Relaxed surfaces of Sc5Te8 (C2/m)

Miller indices refer to the conventional cell with roughly a = 13.7 Å, b = 8.2 Å, c = 9.8 Å, beta = 133.7°. A slab's termination, or an adsorbate's site, needn't be the most stable one. Unless it was free, the lattice is the bulk crystal's, which may come from another functional.

A (20-1) slab with H added as an adsorbate (HSc20Te32), relaxed in r2SCAN with the first 41 atoms held:
53
Lattice="8.2155 0 0 -0.077 14.2738 0 0 0 28.5635" pbc="T T F"
Sc 8.2 0.042 6.633
Te 6.173 5.972 7.842
Te -0.027 9.468 7.819
Te 4.122 9.499 7.818
Te 0.052 2.417 7.892
Te 4.11 2.443 7.881
Te 2.022 13.16 7.852
Te 2.077 5.952 7.953
Te 6.119 13.123 7.984
Sc 2.039 10.61 9.424
Sc 6.111 3.672 9.514
Sc 2.164 3.621 9.649
Sc -0.032 7.161 9.567
Sc 4.169 7.186 9.559
Sc 6.158 10.541 9.573
Sc 4.091 0.206 9.67
Sc 0.109 0.065 9.881
Te 4.069 11.921 11.187
Te 6.186 1.282 11.348
Te 0 4.772 11.299
Te 6.179 8.314 11.329
Te 2.065 8.357 11.302
Te 0.007 11.832 11.27
Te 2.115 1.281 11.391
Te 4.161 4.836 11.378
Sc 2.106 10.718 12.978
Sc 6.201 3.653 13.085
Te 2.128 6.058 14.734
Te 4.146 9.536 14.686
Te 2.121 13.09 14.715
Te 6.192 13.091 14.672
Te 0.084 2.54 14.794
Te 6.243 6.015 14.761
Te 0.092 9.6 14.764
Te 4.238 2.45 14.876
Sc 0.06 0.033 16.183
Sc 6.143 10.751 16.414
Sc 4.216 14.166 16.394
Sc 2.149 3.831 16.491
Sc 0.123 7.211 16.497
Sc 4.138 7.186 16.505
Sc 2.159 10.741 16.496
Sc 6.26 3.775 16.631
Te 2.189 1.251 18.079
Te 6.247 8.421 18.091
Te 6.282 1.222 18.212
Te 4.182 4.881 18.25
Te 4.154 11.895 18.172
Te 0.032 11.964 18.178
Te 0.123 4.909 18.281
H 1.174 7.138 18.407
Te 2.297 8.477 18.437
Sc 0.182 0.068 19.426

A (20-1) slab with H added as an adsorbate (HSc20Te32), relaxed in r2SCAN with the first 41 atoms held:
53
Lattice="8.2155 0 0 -0.077 14.2738 0 0 0 28.5635" pbc="T T F"
Sc 8.2 0.042 6.633
Te 6.173 5.972 7.842
Te -0.027 9.468 7.819
Te 4.122 9.499 7.818
Te 0.052 2.417 7.892
Te 4.11 2.443 7.881
Te 2.022 13.16 7.852
Te 2.077 5.952 7.953
Te 6.119 13.123 7.984
Sc 2.039 10.61 9.424
Sc 6.111 3.672 9.514
Sc 2.164 3.621 9.649
Sc -0.032 7.161 9.567
Sc 4.169 7.186 9.559
Sc 6.158 10.541 9.573
Sc 4.091 0.206 9.67
Sc 0.109 0.065 9.881
Te 4.069 11.921 11.187
Te 6.186 1.282 11.348
Te 0 4.772 11.299
Te 6.179 8.314 11.329
Te 2.065 8.357 11.302
Te 0.007 11.832 11.27
Te 2.115 1.281 11.391
Te 4.161 4.836 11.378
Sc 2.106 10.718 12.978
Sc 6.201 3.653 13.085
Te 2.128 6.058 14.734
Te 4.146 9.536 14.686
Te 2.121 13.09 14.715
Te 6.192 13.091 14.672
Te 0.084 2.54 14.794
Te 6.243 6.015 14.761
Te 0.092 9.6 14.764
Te 4.238 2.45 14.876
Sc 0.06 0.033 16.183
Sc 6.143 10.751 16.414
Sc 4.216 14.166 16.394
Sc 2.149 3.831 16.491
Sc 0.123 7.211 16.497
Sc 4.138 7.186 16.505
Sc 2.209 10.863 16.5
Sc 6.267 3.781 16.644
Te 2.194 1.259 18.081
Te 6.232 8.422 18.1
Te 2.129 8.476 18.144
Te 6.28 1.225 18.211
Te 4.196 11.947 18.199
Te 0.035 11.97 18.187
Te 0.123 4.918 18.255
Te 4.176 4.893 18.259
Sc 0.184 0.087 19.426
H 2.231 8.428 19.792

A (20-1) slab with H added as an adsorbate (HSc20Te32), relaxed in r2SCAN with the first 41 atoms held:
53
Lattice="8.2155 0 0 -0.077 14.2738 0 0 0 28.5635" pbc="T T F"
Sc 8.2 0.042 6.633
Te 6.173 5.972 7.842
Te -0.027 9.468 7.819
Te 4.122 9.499 7.818
Te 0.052 2.417 7.892
Te 4.11 2.443 7.881
Te 2.022 13.16 7.852
Te 2.077 5.952 7.953
Te 6.119 13.123 7.984
Sc 2.039 10.61 9.424
Sc 6.111 3.672 9.514
Sc 2.164 3.621 9.649
Sc -0.032 7.161 9.567
Sc 4.169 7.186 9.559
Sc 6.158 10.541 9.573
Sc 4.091 0.206 9.67
Sc 0.109 0.065 9.881
Te 4.069 11.921 11.187
Te 6.186 1.282 11.348
Te 0 4.772 11.299
Te 6.179 8.314 11.329
Te 2.065 8.357 11.302
Te 0.007 11.832 11.27
Te 2.115 1.281 11.391
Te 4.161 4.836 11.378
Sc 2.106 10.718 12.978
Sc 6.201 3.653 13.085
Te 2.128 6.058 14.734
Te 4.146 9.536 14.686
Te 2.121 13.09 14.715
Te 6.192 13.091 14.672
Te 0.084 2.54 14.794
Te 6.243 6.015 14.761
Te 0.092 9.6 14.764
Te 4.238 2.45 14.876
Sc 0.06 0.033 16.183
Sc 6.143 10.751 16.414
Sc 4.216 14.166 16.394
Sc 2.149 3.831 16.491
Sc 0.123 7.211 16.497
Sc 4.138 7.186 16.505
Sc 6.196 3.73 16.609
Sc 2.202 10.69 16.552
Te 2.16 1.28 18.097
Te 6.271 1.211 18.221
Te 4.172 4.859 18.245
Te 2.123 8.385 18.218
Te 6.236 8.385 18.16
Te 4.206 11.93 18.178
Te 0.045 11.953 18.174
H 7.49 6.418 18.341
Te 0.036 4.797 18.424
Sc 0.166 0.048 19.431

A (20-1) slab with NH2 added as an adsorbate (H2NSc20Te32), relaxed in r2SCAN with the first 41 atoms held:
55
Lattice="8.2155 0 0 -0.077 14.2738 0 0 0 28.5635" pbc="T T F"
Sc 8.2 0.042 6.633
Te 6.173 5.972 7.842
Te -0.027 9.468 7.819
Te 4.122 9.499 7.818
Te 0.052 2.417 7.892
Te 4.11 2.443 7.881
Te 2.022 13.16 7.852
Te 2.077 5.952 7.953
Te 6.119 13.123 7.984
Sc 2.039 10.61 9.424
Sc 6.111 3.672 9.514
Sc 2.164 3.621 9.649
Sc -0.032 7.161 9.567
Sc 4.169 7.186 9.559
Sc 6.158 10.541 9.573
Sc 4.091 0.206 9.67
Sc 0.109 0.065 9.881
Te 4.069 11.921 11.187
Te 6.186 1.282 11.348
Te 0 4.772 11.299
Te 6.179 8.314 11.329
Te 2.065 8.357 11.302
Te 0.007 11.832 11.27
Te 2.115 1.281 11.391
Te 4.161 4.836 11.378
Sc 2.106 10.718 12.978
Sc 6.201 3.653 13.085
Te 2.128 6.058 14.734
Te 4.146 9.536 14.686
Te 2.121 13.09 14.715
Te 6.192 13.091 14.672
Te 0.084 2.54 14.794
Te 6.243 6.015 14.761
Te 0.092 9.6 14.764
Te 4.238 2.45 14.876
Sc 0.06 0.033 16.183
Sc 6.143 10.751 16.414
Sc 4.216 14.166 16.394
Sc 2.149 3.831 16.491
Sc 0.123 7.211 16.497
Sc 4.138 7.186 16.505
Sc 2.168 10.732 16.56
Sc 6.267 3.711 16.651
Te 2.179 1.248 18.013
Te 6.288 1.188 18.148
Te 6.225 8.41 18.111
Te 0.02 11.953 18.122
Te 0.115 4.903 18.236
Te 4.188 4.884 18.236
Te 2.136 8.403 18.207
Te 4.195 11.919 18.191
Sc 0.21 0.055 19.649
N 0.208 0.096 21.603
H 0.625 0.81 22.189
H 7.928 13.682 22.221
